Relaxed crystal structures

Zr2Al (P63/mmc), relaxed in r2SCAN:
{"group": "P6_3/mmc", "cell": {"a": 4.899, "c": 5.937}, "sites": [["Zr", "2a", 0, 0, 0], ["Zr", "2c", "1/3", "2/3", 0.25], ["Al", "2d", "1/3", "2/3", 0.75]]}

Zr2Al (I4/mcm), relaxed in r2SCAN:
{"group": "I4/mcm", "cell": {"a": 6.826, "c": 5.414}, "sites": [["Zr", "8h", 0.1515, 0.6515, 0], ["Al", "4a", 0, 0, 0.25]]}

Zr2Al (I4/mmm), relaxed in r2SCAN:
{"group": "I4/mmm", "cell": {"a": 4.036, "c": 15.681}, "sites": [["Zr", "4c", 0, 0.5, 0], ["Zr", "4e", 0, 0, 0.3218], ["Al", "4e", 0, 0, 0.1375]]}

Zr2Al (Cmmm), relaxed in r2SCAN:
{"group": "Cmmm", "cell": {"a": 5.478, "b": 20.625, "c": 5.455}, "sites": [["Zr", "8n", 0, 0.138, 0.2451], ["Zr", "4h", 0.2482, 0, 0.5], ["Zr", "4i", 0, 0.4312, 0], ["Zr", "4i", 0, 0.2864, 0], ["Al", "2a", 0, 0, 0], ["Al", "4j", 0, 0.3689, 0.5], ["Al", "4f", 0.25, 0.25, 0.5]]}

Zr2Al (Cmmm), relaxed in r2SCAN:
{"group": "Cmmm", "cell": {"a": 13.559, "b": 4.372, "c": 4.138}, "sites": [["Zr", "2a", 0, 0, 0], ["Zr", "2c", 0.5, 0, 0.5], ["Zr", "4h", 0.1716, 0, 0.5], ["Al", "4g", 0.3367, 0, 0]]}

Zr2Al (P6/mmm), relaxed in PBE:
{"group": "P6/mmm", "cell": {"a": 4.727, "c": 6.451}, "sites": [["Zr", "2e", 0, 0, 0.2419], ["Zr", "2d", "1/3", "2/3", 0.5], ["Al", "2c", "1/3", "2/3", 0]]}

Zr2Al (P-62m), relaxed in r2SCAN:
{"group": "P-62m", "cell": {"a": 7.984, "c": 3.469}, "sites": [["Zr", "3g", 0.2754, 0, 0.5], ["Zr", "3f", 0.6102, 0, 0], ["Al", "1a", 0, 0, 0], ["Al", "2d", "1/3", "2/3", 0.5]]}

Zr2Al (Fddd), relaxed in r2SCAN:
{"group": "Fddd", "origin": 2, "cell": {"a": 5.555, "b": 9.423, "c": 19.351}, "sites": [["Zr", "16g", 0.125, 0.125, 0.05], ["Zr", "16f", 0.125, 0.4463, 0.125], ["Al", "16g", 0.125, 0.125, 0.5022]]}

Zr2Al (I4/mmm), relaxed in PBE:
{"group": "I4/mmm", "cell": {"a": 3.102, "c": 12.967}, "sites": [["Zr", "4e", 0, 0, 0.3427], ["Al", "2a", 0, 0, 0]]}

Zr2Al (I4/mmm), relaxed in r2SCAN:
{"group": "I4/mmm", "cell": {"a": 3.392, "c": 10.976}, "sites": [["Zr", "4e", 0, 0, 0.3406], ["Al", "2a", 0, 0, 0]]}

Zr2Al (Fddd), relaxed in PBE:
{"group": "Fddd", "origin": 2, "cell": {"a": 9.006, "b": 5.302, "c": 10.365}, "sites": [["Zr", "16e", 0.4494, 0.125, 0.125], ["Al", "8a", 0.125, 0.125, 0.125]]}

Zr2Al (P-6m2), relaxed in r2SCAN:
{"group": "P-6m2", "cell": {"a": 4.974, "c": 3.022}, "sites": [["Zr", "1a", 0, 0, 0], ["Zr", "1d", "1/3", "2/3", 0.5], ["Al", "1f", "2/3", "1/3", 0.5]]}

Zr2Al (I41/amd), relaxed in r2SCAN:
{"group": "I4_1/amd", "origin": 1, "cell": {"a": 4.271, "c": 26.887}, "sites": [["Zr", "8e", 0, 0, 0.2547], ["Zr", "8e", 0, 0, 0.4139], ["Al", "8e", 0, 0, 0.0833]]}

Zr2Al (I4/mmm), relaxed in PBEsol:
{"group": "I4/mmm", "cell": {"a": 3.059, "c": 12.899}, "sites": [["Zr", "4e", 0, 0, 0.3424], ["Al", "2a", 0, 0, 0]]}
